Relaxed structures: Mn3CuAl4

One point defect at a time was put into Mn3CuAl4: Al vacancy (next to 4 Al, 4 Cu and 4 Mn); Mn vacancy (site 2 of 2); Mn-on-Cu antisite. The perfect cell has 32 atoms. Its lattice was held, and the atoms relaxed.

Mn3CuAl4 (P4/mmm), spin-polarized, relaxed in r2SCAN:
{"group": "P4/mmm", "cell": {"a": 2.756, "c": 14.052}, "sites": [["Al", "2h", 0.5, 0.5, 0.1261], ["Al", "2h", 0.5, 0.5, 0.3797], ["Cu", "1b", 0, 0, 0.5], ["Mn", "1a", 0, 0, 0], ["Mn", "2g", 0, 0, 0.2547]]}

A neutral Al vacancy (next to 4 Al, 4 Cu and 4 Mn) in Mn3CuAl4 (P4/mmm), 32-atom cell, spin-polarized, relaxed in r2SCAN:
{"group": "I4mm", "cell": {"a": 5.513, "c": 28.105}, "sites": [["Al", "2a", 0, 0, 0.057], ["Al", "2a", 0, 0, 0.1871], ["Al", "2a", 0, 0, 0.3153], ["Al", "2a", 0, 0, 0.5593], ["Al", "2a", 0, 0, 0.6868], ["Al", "2a", 0, 0, 0.8147], ["Al", "2a", 0, 0, 0.9422], ["Al", "4b", 0, 0.5, 0.058], ["Al", "4b", 0, 0.5, 0.187], ["Al", "4b", 0, 0.5, 0.3147], ["Al", "4b", 0, 0.5, 0.4408], ["Cu", "8c", 0.2405, 0.2405, 0.4977], ["Mn", "8c", 0.2489, 0.2489, 0.122], ["Mn", "8c", 0.2495, 0.2495, 0.8792], ["Mn", "8c", 0.2499, 0.2499, 0.751]]}

A neutral Al vacancy (next to 4 Al, 4 Cu and 4 Mn) in Mn3CuAl4 (P4/mmm), 32-atom cell, spin-polarized, relaxed in PBEsol:
{"group": "I4mm", "cell": {"a": 5.517, "c": 26.805}, "sites": [["Al", "2a", 0, 0, 0.0589], ["Al", "2a", 0, 0, 0.1885], ["Al", "2a", 0, 0, 0.3135], ["Al", "2a", 0, 0, 0.5627], ["Al", "2a", 0, 0, 0.6867], ["Al", "2a", 0, 0, 0.8161], ["Al", "2a", 0, 0, 0.938], ["Al", "4b", 0, 0.5, 0.0606], ["Al", "4b", 0, 0.5, 0.1877], ["Al", "4b", 0, 0.5, 0.3145], ["Al", "4b", 0, 0.5, 0.4377], ["Cu", "8c", 0.2376, 0.2376, 0.4966], ["Mn", "8c", 0.2441, 0.2441, 0.378], ["Mn", "8c", 0.2471, 0.2471, 0.1238], ["Mn", "8c", 0.2479, 0.2479, 0.751]]}

A neutral Mn vacancy (site 2 of 2) in Mn3CuAl4 (P4/mmm), 32-atom cell, spin-polarized, relaxed in r2SCAN:
{"group": "I4mm", "cell": {"a": 5.513, "c": 28.105}, "sites": [["Al", "8c", 0.2476, 0.2476, 0.1885], ["Al", "8c", 0.2494, 0.2494, 0.9376], ["Al", "8c", 0.2496, 0.2496, 0.8096], ["Al", "8c", 0.2499, 0.2499, 0.0643], ["Cu", "2a", 0, 0, 0.2489], ["Cu", "2a", 0, 0, 0.7487], ["Cu", "4b", 0, 0.5, 0.2488], ["Mn", "2a", 0, 0, 0.0011], ["Mn", "2a", 0, 0, 0.3725], ["Mn", "2a", 0, 0, 0.5006], ["Mn", "2a", 0, 0, 0.6276], ["Mn", "2a", 0, 0, 0.8727], ["Mn", "4b", 0, 0.5, 0.0017], ["Mn", "4b", 0, 0.5, 0.1275], ["Mn", "4b", 0, 0.5, 0.3729]]}

A neutral Mn vacancy (site 2 of 2) in Mn3CuAl4 (P4/mmm), 32-atom cell, spin-polarized, relaxed in PBEsol:
{"group": "I4mm", "cell": {"a": 5.517, "c": 26.805}, "sites": [["Al", "8c", 0.246, 0.246, 0.1848], ["Al", "8c", 0.2474, 0.2474, 0.0645], ["Al", "8c", 0.248, 0.248, 0.8122], ["Al", "8c", 0.249, 0.249, 0.4383], ["Cu", "2a", 0, 0, 0.2494], ["Cu", "2a", 0, 0, 0.7475], ["Cu", "4b", 0, 0.5, 0.248], ["Mn", "2a", 0, 0, 0.0001], ["Mn", "2a", 0, 0, 0.3733], ["Mn", "2a", 0, 0, 0.5016], ["Mn", "2a", 0, 0, 0.6259], ["Mn", "2a", 0, 0, 0.8755], ["Mn", "4b", 0, 0.5, 0.0022], ["Mn", "4b", 0, 0.5, 0.126], ["Mn", "4b", 0, 0.5, 0.3745]]}

A neutral Mn-on-Cu antisite in Mn3CuAl4 (P4/mmm), 32-atom cell, spin-polarized, relaxed in r2SCAN:
{"group": "I4/mmm", "cell": {"a": 5.513, "c": 28.105}, "sites": [["Al", "16m", 0.2489, 0.2489, 0.0607], ["Al", "16m", 0.2496, 0.2496, 0.3127], ["Cu", "2b", 0, 0, 0.5], ["Cu", "4c", 0, 0.5, 0], ["Mn", "2a", 0, 0, 0], ["Mn", "4d", 0, 0.5, 0.25], ["Mn", "4e", 0, 0, 0.1233], ["Mn", "4e", 0, 0, 0.2498], ["Mn", "4e", 0, 0, 0.3783], ["Mn", "8g", 0, 0.5, 0.1245]]}

A neutral Mn-on-Cu antisite in Mn3CuAl4 (P4/mmm), 32-atom cell, spin-polarized, relaxed in PBEsol (doubtful):
{"group": "I4/mmm", "cell": {"a": 5.517, "c": 26.805}, "sites": [["Al", "16m", 0.2461, 0.2461, 0.0618], ["Al", "16m", 0.2495, 0.2495, 0.313], ["Cu", "2b", 0, 0, 0.5], ["Cu", "4c", 0, 0.5, 0], ["Mn", "2a", 0, 0, 0], ["Mn", "4d", 0, 0.5, 0.25], ["Mn", "4e", 0, 0, 0.1236], ["Mn", "4e", 0, 0, 0.2499], ["Mn", "4e", 0, 0, 0.3778], ["Mn", "8g", 0, 0.5, 0.1248]]}
